Relaxed crystal structures

KPbF3 (R3c), relaxed in r2SCAN+rVV10:
{"group": "R3c", "cell": {"a": 6.625, "c": 14.638}, "sites": [["Pb", "6a", 0, 0, 0.009], ["K", "6a", 0, 0, 0.2642], ["F", "18b", 0.0843, 0.3978, 0.07]]}

LiPbF3 (R3c), relaxed in r2SCAN+rVV10:
{"group": "R3c", "cell": {"a": 5.513, "c": 13.533}, "sites": [["Pb", "6a", 0, 0, 0], ["Li", "6a", 0, 0, 0.2337], ["F", "18b", 0.4681, 0.0089, 0.9744]]}

NaPbF3 (R3c), relaxed in r2SCAN+rVV10:
{"group": "R3c", "cell": {"a": 6.077, "c": 14.347}, "sites": [["Pb", "6a", 0, 0, 0], ["Na", "6a", 0, 0, 0.2722], ["F", "18b", 0.0402, 0.4206, 0.0479]]}

Pb2ZnF6 (Aea2), relaxed in r2SCAN+rVV10:
{"group": "Aea2", "cell": {"a": 5.688, "b": 15.79, "c": 5.518}, "sites": [["Zn", "4a", 0, 0, 0], ["Pb", "8b", 0.5057, 0.1547, 0.0115], ["F", "8b", 0.251, 0.025, 0.2472], ["F", "8b", 0.9337, 0.1232, -0.0073], ["F", "8b", 0.2491, 0.244, 0.2526]]}

LiPbF3 (P4mm), relaxed in r2SCAN+rVV10:
{"group": "P4mm", "cell": {"a": 3.84, "c": 3.995}, "sites": [["Pb", "1a", 0, 0, 0], ["Li", "1b", 0.5, 0.5, 0.5544], ["F", "1b", 0.5, 0.5, 0.0801], ["F", "2c", 0.5, 0, 0.6021]]}

NaLiPb2F6 (R3), relaxed in r2SCAN+rVV10:
{"group": "R3", "cell": {"a": 5.814, "c": 13.956}, "sites": [["Pb", "3a", 0, 0, 0], ["Pb", "3a", 0, 0, 0.5001], ["Li", "3a", 0, 0, 0.2266], ["Na", "3a", 0, 0, 0.73], ["F", "9b", 0.4313, 0.0064, 0.9595], ["F", "9b", 0.9605, 0.5594, 0.4643]]}

Pb2MgF6 (R3), relaxed in r2SCAN+rVV10:
{"group": "R3", "cell": {"a": 5.88, "c": 13.24}, "sites": [["Pb", "3a", 0, 0, 0], ["Pb", "3a", 0, 0, 0.5119], ["Mg", "3a", 0, 0, 0.2371], ["F", "9b", 0.4138, -0.0165, 0.9778], ["F", "9b", 0.9507, 0.5645, 0.4768]]}

LiPbF3 (Pnma), relaxed in r2SCAN+rVV10:
{"group": "Pnma", "cell": {"a": 5.577, "b": 7.728, "c": 5.492}, "sites": [["Li", "4a", 0, 0, 0], ["Pb", "4c", 0.0476, 0.25, 0.4945], ["F", "4c", 0.4871, 0.25, 0.55], ["F", "8d", 0.2233, 0.527, 0.7239]]}
